Relaxed structures: Ag(001) on LaAlO3(10−14) (rhombohedral perovskite structure)

The metal film is strained to fit the substrate, and the learned potential PET-MAD placed it. DFT then relaxed the substrate's upper half and the film's two nearest planes, with the rest of the film rigid.

The strained film alone (40 Ag atoms), relaxed in r2SCAN+rVV10:
40
Lattice="-3.0925 4.3695 0 -12.3478 -8.7391 0 0 0 29.6398" pbc="T T F"
Ag -12.201 -7.113 17.749
Ag -13.739 -4.923 17.747
Ag -4.797 -1.87 17.746
Ag -2.313 -0.111 17.749
Ag -3.872 2.064 17.749
Ag -9.759 -5.373 17.76
Ag -7.268 -3.625 17.755
Ag -11.268 -3.162 17.75
Ag -8.774 -1.411 17.766
Ag -6.332 0.322 17.75
Ag -11.738 -5.145 19.794
Ag -9.267 -3.396 19.791
Ag -13.284 -2.964 19.799
Ag -6.795 -1.649 19.796
Ag -10.819 -1.215 19.79
Ag -4.329 0.1 19.794
Ag -8.342 0.537 19.796
Ag -1.858 1.846 19.794
Ag -5.875 2.285 19.793
Ag -3.405 4.03 19.794
Ag -12.2 -7.111 21.875
Ag -9.73 -5.363 21.875
Ag -13.746 -4.926 21.875
Ag -7.26 -3.615 21.875
Ag -11.276 -3.178 21.875
Ag -4.791 -1.867 21.875
Ag -8.807 -1.43 21.875
Ag -2.321 -0.12 21.875
Ag -6.337 0.317 21.875
Ag -3.868 2.065 21.875
Ag -11.738 -5.145 23.912
Ag -9.268 -3.397 23.912
Ag -13.284 -2.96 23.912
Ag -6.799 -1.649 23.912
Ag -10.815 -1.212 23.912
Ag -4.329 0.099 23.912
Ag -8.345 0.536 23.912
Ag -1.86 1.847 23.912
Ag -5.876 2.284 23.912
Ag -3.406 4.031 23.912

The substrate's slab alone (16 Al, 16 La and 48 O atoms), relaxed in r2SCAN+rVV10:
80
Lattice="-3.0925 4.3695 0 -12.3478 -8.7391 0 0 0 29.6398" pbc="T T F"
O -13.299 -7.357 5.5
O -11.366 -3.542 5.5
O -7.125 -2.988 5.5
O -5.192 0.827 5.5
La -12.354 -5.456 6.442
La -9.259 -3.283 6.442
La -6.18 -1.087 6.442
La -3.085 1.086 6.442
O -7.738 -5.425 6.476
O -13.868 -3.309 6.476
O -1.564 -1.055 6.476
O -7.694 1.06 6.476
Al -12.465 -8.553 6.59
Al -6.291 -4.184 6.59
Al -12.217 -2.357 6.59
Al -6.043 2.012 6.59
O -10.119 -5.405 7.612
O -8.467 -1.191 7.612
O -3.945 -1.035 7.612
O -2.293 3.178 7.612
O -12.986 -7.72 8.087
O -6.812 -3.35 8.087
O -11.604 -3.126 8.087
O -5.43 1.244 8.087
Al -13.883 -6.54 9.183
La -7.704 -5.452 9.212
O -12.399 -5.365 9.175
Al -10.79 -4.365 9.183
O -9.189 -3.355 9.175
La -13.882 -3.268 9.212
Al -7.709 -2.17 9.183
La -1.53 -1.082 9.212
O -6.225 -0.996 9.175
Al -4.616 0.005 9.183
O -3.015 1.014 9.175
La -7.708 1.101 9.212
O -10.058 -5.57 10.459
O -3.884 -1.201 10.459
O -8.604 -1.079 10.459
O -2.43 3.291 10.459
O -13.058 -7.511 10.608
O -11.431 -3.263 10.608
O -6.884 -3.141 10.608
O -5.257 1.106 10.608
Al -12.327 -8.717 11.883
La -12.328 -5.445 11.854
O -7.754 -5.357 11.891
Al -6.154 -4.348 11.883
O -13.81 -3.347 11.891
La -9.239 -3.262 11.854
Al -12.326 -2.173 11.883
La -6.154 -1.075 11.854
O -1.58 -0.988 11.891
O -7.636 1.023 11.891
La -3.065 1.108 11.854
Al -6.152 2.197 11.883
O -10.131 -5.362 12.978
O -8.431 -1.217 12.978
O -3.957 -0.992 12.978
O -2.257 3.152 12.978
O -12.998 -7.678 13.454
O -6.824 -3.308 13.454
O -11.569 -3.151 13.454
O -5.395 1.218 13.454
Al -13.993 -6.356 14.474
Al -10.653 -4.53 14.474
Al -7.82 -1.987 14.474
Al -4.479 -0.16 14.474
O -12.342 -5.404 14.587
La -7.685 -5.43 14.624
La -13.856 -3.258 14.623
O -9.206 -3.288 14.588
La -1.511 -1.061 14.624
O -6.168 -1.034 14.587
La -7.682 1.111 14.623
O -3.032 1.081 14.588
O -9.819 -5.725 15.565
O -14.843 -5.172 15.565
O -3.645 -1.356 15.565
O -8.67 -0.802 15.565

The strained film alone (40 Ag atoms), relaxed in r2SCAN+rVV10:
40
Lattice="-3.0925 4.3695 0 -12.3478 -8.7391 0 0 0 29.6398" pbc="T T F"
Ag -11.548 -7.845 17.627
Ag -9.079 -6.098 17.627
Ag -13.095 -5.661 17.627
Ag -6.609 -4.35 17.627
Ag -10.625 -3.913 17.627
Ag -4.14 -2.602 17.627
Ag -8.155 -2.165 17.627
Ag -1.67 -0.854 17.627
Ag -5.686 -0.417 17.627
Ag -3.216 1.331 17.627
Ag -11.085 -5.879 19.684
Ag -8.616 -4.131 19.684
Ag -12.632 -3.695 19.684
Ag -6.146 -2.384 19.684
Ag -10.162 -1.947 19.684
Ag -3.677 -0.636 19.684
Ag -7.693 -0.199 19.684
Ag -1.207 1.112 19.684
Ag -5.223 1.549 19.684
Ag -2.753 3.297 19.684
Ag -11.547 -7.846 21.785
Ag -9.077 -6.098 21.785
Ag -13.093 -5.662 21.785
Ag -6.608 -4.351 21.785
Ag -10.624 -3.914 21.785
Ag -4.138 -2.603 21.785
Ag -8.154 -2.166 21.785
Ag -1.669 -0.855 21.785
Ag -5.684 -0.418 21.785
Ag -3.215 1.33 21.785
Ag -11.085 -5.88 23.823
Ag -8.616 -4.132 23.823
Ag -12.631 -3.695 23.823
Ag -6.146 -2.384 23.823
Ag -10.162 -1.947 23.823
Ag -3.677 -0.637 23.823
Ag -7.692 -0.2 23.823
Ag -1.207 1.111 23.823
Ag -5.223 1.548 23.823
Ag -2.753 3.296 23.823
